Relaxed structures: ZnGeO3

In ZnGeO3, every Ge atom was replaced by Si or Hf. Each began in the structure of ZnGeO3, and the atoms and the lattice relaxed within its symmetry.

ZnGeO3 (Pnma), relaxed in r2SCAN (VASP):
{"group": "Pnma", "cell": {"a": 5.083, "b": 7.324, "c": 5.002}, "sites": [["Ge", "4a", 0, 0, 0], ["O", "4c", 0.0581, 0.75, 0.1141], ["O", "8d", 0.1911, 0.5608, 0.6852], ["Zn", "4c", 0.0393, 0.25, 0.4948]]}

ZnGeO3 (Pnma), relaxed in PBEsol (VASP):
{"group": "Pnma", "cell": {"a": 5.078, "b": 7.346, "c": 5.013}, "sites": [["Ge", "4a", 0, 0, 0], ["O", "4c", 0.0617, 0.75, 0.1148], ["O", "8d", 0.19, 0.5616, 0.6838], ["Zn", "4c", 0.0391, 0.25, 0.4958]]}

ZnSiO3 (Pnma), relaxed in r2SCAN (VASP):
{"group": "Pnma", "cell": {"a": 4.915, "b": 6.993, "c": 4.819}, "sites": [["O", "4c", 0.0352, 0.75, 0.1002], ["O", "8d", 0.2028, 0.5519, 0.6977], ["Si", "4a", 0, 0, 0], ["Zn", "4c", 0.0358, 0.25, 0.492]]}

ZnHfO3 (Pnma), relaxed in r2SCAN (VASP):
{"group": "Pnma", "cell": {"a": 5.392, "b": 7.836, "c": 5.308}, "sites": [["Hf", "4a", 0, 0, 0], ["O", "4c", 0.0849, 0.75, 0.124], ["O", "8d", 0.1713, 0.5689, 0.6669], ["Zn", "4c", 0.0265, 0.25, 0.5078]]}

ZnHfO3 (Pnma), relaxed in PBEsol (VASP):
{"group": "Pnma", "cell": {"a": 5.377, "b": 7.826, "c": 5.3}, "sites": [["Hf", "4a", 0, 0, 0], ["O", "4c", 0.0861, 0.75, 0.123], ["O", "8d", 0.1703, 0.5691, 0.6662], ["Zn", "4c", 0.0277, 0.25, 0.5087]]}

ZnSiO3 (Pnma), held on the lattice of ZnGeO3, relaxed in r2SCAN (VASP):
{"group": "Pnma", "cell": {"a": 5.083, "b": 7.324, "c": 5.002}, "sites": [["O", "4c", 0.0382, 0.75, 0.1003], ["O", "8d", 0.2064, 0.552, 0.6987], ["Si", "4a", 0, 0, 0], ["Zn", "4c", 0.0267, 0.25, 0.4938]]}

ZnSiO3 (Pnma), held on the lattice of ZnGeO3, relaxed in PBEsol (VASP):
{"group": "Pnma", "cell": {"a": 5.078, "b": 7.346, "c": 5.013}, "sites": [["O", "4c", 0.0414, 0.75, 0.101], ["O", "8d", 0.2049, 0.5527, 0.6969], ["Si", "4a", 0, 0, 0], ["Zn", "4c", 0.0274, 0.25, 0.4948]]}
